Relaxed structures: I4/mcm KN3(100) on P42/nmc ZrO2(101)

1 cell of KN3(100) on 2 of ZrO2(101), with [010] along [10-1]; the film is strained by +4.4% and +4.1% in the plane and −1.0% along its normal. The learned potential PET-MAD placed the film on the substrate, for up to three pairs of terminations. DFT then relaxed up to 6 Å on each side of the interface, with the rest of the substrate held and the rest of the film rigid, and the same atoms of each slab alone.

The interface (12 K, 36 N, 56 O and 28 Zr atoms), relaxed in r2SCAN+rVV10:
132
Lattice="0 6.3232 0 -7.1917 0 0 0 0 50.4" pbc="T T F"
O -5.413 5.756 6.555
O -1.818 5.756 6.555
O -7.19 2.259 6.771
O -3.594 2.259 6.771
Zr -5.399 1.315 7.385
Zr -1.803 1.315 7.385
Zr -7.173 4.576 7.501
Zr -3.577 4.576 7.501
O -5.387 3.701 8.073
O -1.791 3.701 8.073
O -3.604 0.112 8.332
O -0.009 0.112 8.332
O -5.399 1.537 9.469
O -1.803 1.537 9.469
O -7.187 4.298 9.737
O -3.591 4.298 9.737
Zr -5.392 3.415 10.329
Zr -1.796 3.415 10.329
Zr -7.19 0.289 10.384
Zr -3.594 0.289 10.384
O -5.393 5.743 10.956
O -1.797 5.743 10.956
O -3.597 2.171 11.235
O -0.001 2.171 11.235
O -5.394 3.611 12.419
O -1.798 3.611 12.419
O -3.596 0.022 12.714
O 0 0.022 12.714
Zr -3.596 2.328 13.306
Zr 0 2.328 13.306
Zr -5.394 5.489 13.306
Zr -1.798 5.489 13.306
O -5.394 1.471 13.898
O -1.798 1.471 13.898
O -3.596 4.206 14.193
O 0 4.206 14.193
O -5.394 5.655 15.377
O -1.798 5.655 15.377
O -3.596 2.067 15.671
O 0 2.067 15.671
Zr -5.394 1.211 16.264
Zr -1.798 1.211 16.264
Zr -3.596 4.372 16.264
Zr 0 4.372 16.264
O -5.394 3.516 16.856
O -1.798 3.516 16.856
O -3.596 6.251 17.15
O 0 6.251 17.15
O -5.394 1.377 18.334
O -1.798 1.377 18.334
O -3.596 4.112 18.629
O 0 4.112 18.629
Zr -3.596 0.094 19.221
Zr 0 0.094 19.221
Zr -5.394 3.256 19.221
Zr -1.798 3.256 19.221
O -5.394 5.561 19.813
O -1.798 5.561 19.813
O -3.596 1.973 20.108
O 0 1.973 20.108
O -5.406 3.413 21.287
O -1.827 3.442 21.283
O -7.153 6.138 21.591
O -3.624 6.159 21.605
Zr -7.172 2.095 22.163
Zr -3.549 2.107 22.176
Zr -5.392 5.263 22.196
Zr -1.792 5.327 22.172
O -1.763 1.248 22.643
O -5.374 1.34 22.88
O -3.633 4.007 23.061
O -0.031 3.953 23.068
O -1.812 5.485 24.226
O -5.515 5.498 24.271
O -3.479 1.778 24.584
O -0.006 1.735 24.748
Zr -0.018 4.13 25.108
Zr -3.545 4.164 25.085
Zr -5.249 1.019 25.162
Zr -1.722 0.844 25.464
O -5.344 3.343 25.773
O -1.811 3.327 25.829
O -3.623 5.917 26.114
O -0.318 5.74 26.302
N -5.583 1.184 27.45
N -2.059 1.392 27.692
N -6.118 1.854 28.246
K -5.231 4.901 28.196
K -1.574 4.352 28.322
N -2.692 0.834 28.51
N -6.622 2.515 29.074
N -3.292 0.294 29.354
N -3.319 3.604 30.435
N -6.923 5.485 30.435
K -1.375 1.466 31.144
N -6.899 4.634 31.248
K -5.031 1.385 31.323
N -3.297 4.425 31.28
N -6.877 3.78 32.058
N -3.275 5.248 32.119
N -7.104 0.634 33.333
N -3.005 2.085 33.328
N -6.848 1.362 34.227
N -3.256 1.364 34.228
K -5.048 4.517 34.166
K -1.453 4.526 34.291
N -3.504 0.64 35.127
N -6.59 2.087 35.121
N -3.508 3.796 36.333
N -6.601 5.246 36.328
K -1.452 1.355 37.166
N -6.851 4.525 37.229
N -3.252 4.523 37.227
K -5.049 1.364 37.291
N -7.1 3.802 38.127
N -2.995 5.249 38.121
N -6.852 0.494 39.355
N -3.249 2.225 39.352
N -6.842 1.356 40.154
N -3.262 1.368 40.157
K -5.055 4.522 40.259
K -1.456 4.522 40.332
N -3.277 0.514 40.966
N -6.833 2.212 40.96
N -3.279 3.612 42.52
N -6.836 5.434 42.536
K -5.054 1.357 43.087
K -1.46 1.36 43.075
N -6.846 4.443 43.187
N -3.263 4.599 43.179
N -6.858 3.461 43.817
N -3.247 5.574 43.819

The strained slab of I4/mcm KN3(100) alone (12 K and 36 N atoms), relaxed in r2SCAN+rVV10:
48
Lattice="0 6.3232 0 -7.1917 0 0 0 0 30.24" pbc="T T F"
N -6.853 0.281 7.037
N -3.242 2.426 7.037
N -6.838 1.266 7.663
N -3.259 1.442 7.665
K -5.048 4.516 7.788
K -1.453 4.516 7.803
N -3.276 0.448 8.315
N -6.824 2.263 8.311
N -3.271 3.663 9.897
N -6.827 5.373 9.899
K -1.455 1.357 10.511
K -5.052 1.355 10.609
N -6.841 4.512 10.702
N -3.26 4.523 10.701
N -6.855 3.647 11.501
N -3.248 5.387 11.501
N -7.104 0.632 12.726
N -3.005 2.082 12.721
N -6.847 1.359 13.619
N -3.256 1.361 13.621
K -5.047 4.514 13.559
K -1.453 4.523 13.684
N -3.504 0.637 14.52
N -6.59 2.084 14.514
N -3.508 3.793 15.726
N -6.601 5.244 15.721
K -1.452 1.353 16.559
N -6.851 4.523 16.621
N -3.252 4.521 16.619
K -5.049 1.361 16.684
N -7.1 3.799 17.52
N -2.994 5.246 17.514
N -6.852 0.491 18.748
N -3.249 2.222 18.745
N -6.842 1.353 19.547
N -3.261 1.365 19.55
K -5.055 4.52 19.652
K -1.456 4.519 19.725
N -3.277 0.512 20.358
N -6.833 2.209 20.352
N -3.279 3.609 21.913
N -6.836 5.432 21.928
K -5.054 1.354 22.48
K -1.46 1.357 22.468
N -6.846 4.44 22.58
N -3.263 4.596 22.572
N -6.858 3.458 23.21
N -3.247 5.571 23.212
